Relaxed surfaces of NiPt5MgAu3 (Pmm2)

Miller indices refer to the conventional cell with roughly a = 3.9 Å, b = 3.9 Å, c = 20.0 Å. A slab's termination, or an adsorbate's site, needn't be the most stable one. Unless it was free, the lattice is the bulk crystal's, which may come from another functional.

A (001) slab (12 Au, 4 Mg, 4 Ni and 20 Pt atoms), relaxed in r2SCAN with the first 30 atoms held:
40
Lattice="3.9427 0 0 0 3.9817 0 0 0 51.7405" pbc="T T F"
Ni 0 0 12.841
Ni 1.971 1.991 12.843
Pt 1.971 0 14.526
Pt 0 1.991 14.534
Mg 0 0 16.517
Pt 1.971 1.991 16.506
Pt 0 1.991 18.423
Pt 1.971 0 18.452
Au 1.971 1.991 20.516
Au 0 0 20.571
Pt 1.971 0 22.666
Au 0 1.991 22.674
Au 0 0 24.757
Au 1.971 1.991 24.826
Au 1.971 0 26.914
Pt 0 1.991 26.963
Mg 0 0 28.927
Pt 1.971 1.991 28.931
Pt 1.971 0 30.925
Pt 0 1.991 30.908
Ni 0 0 32.595
Ni 1.971 1.991 32.597
Pt 1.971 0 34.28
Pt 0 1.991 34.288
Mg 0 0 36.271
Pt 1.971 1.991 36.26
Pt 1.971 0 38.206
Pt 0 1.991 38.177
Au 0 0 40.325
Au 1.971 1.991 40.27
Au 1.971 0 7.138
Pt 0 1.991 7.305
Mg 0 0 9.168
Pt 1.971 1.991 9.179
Pt 0 1.991 11.147
Pt 1.971 0 11.171
Pt 1.971 0 42.431
Au 0 1.991 42.421
Au 0 0 44.512
Au 1.971 1.991 44.544

A (001) slab (12 Au, 4 Mg, 4 Ni and 20 Pt atoms), relaxed in r2SCAN with the first 30 atoms held:
40
Lattice="3.9427 0 0 0 3.9817 0 0 0 51.7447" pbc="T T F"
Pt 1.971 0 13.328
Pt 0 1.991 13.31
Ni 0 0 14.998
Ni 1.971 1.991 15
Pt 1.971 0 16.682
Pt 0 1.991 16.691
Mg 0 0 18.673
Pt 1.971 1.991 18.662
Pt 1.971 0 20.609
Pt 0 1.991 20.58
Au 0 0 22.728
Au 1.971 1.991 22.673
Pt 1.971 0 24.823
Au 0 1.991 24.831
Au 0 0 26.914
Au 1.971 1.991 26.983
Au 1.971 0 29.071
Pt 0 1.991 29.119
Mg 0 0 31.083
Pt 1.971 1.991 31.088
Pt 1.971 0 33.082
Pt 0 1.991 33.064
Ni 0 0 34.752
Ni 1.971 1.991 34.754
Pt 1.971 0 36.436
Pt 0 1.991 36.445
Mg 0 0 38.427
Pt 1.971 1.991 38.416
Pt 0 1.991 40.334
Pt 1.971 0 40.363
Au 0 0 7.173
Au 1.971 1.991 7.253
Au 1.971 0 9.334
Pt 0 1.991 9.362
Mg 0 0 11.321
Pt 1.971 1.991 11.342
Au 1.971 1.991 42.427
Au 0 0 42.481
Pt 1.971 0 44.459
Au 0 1.991 44.675
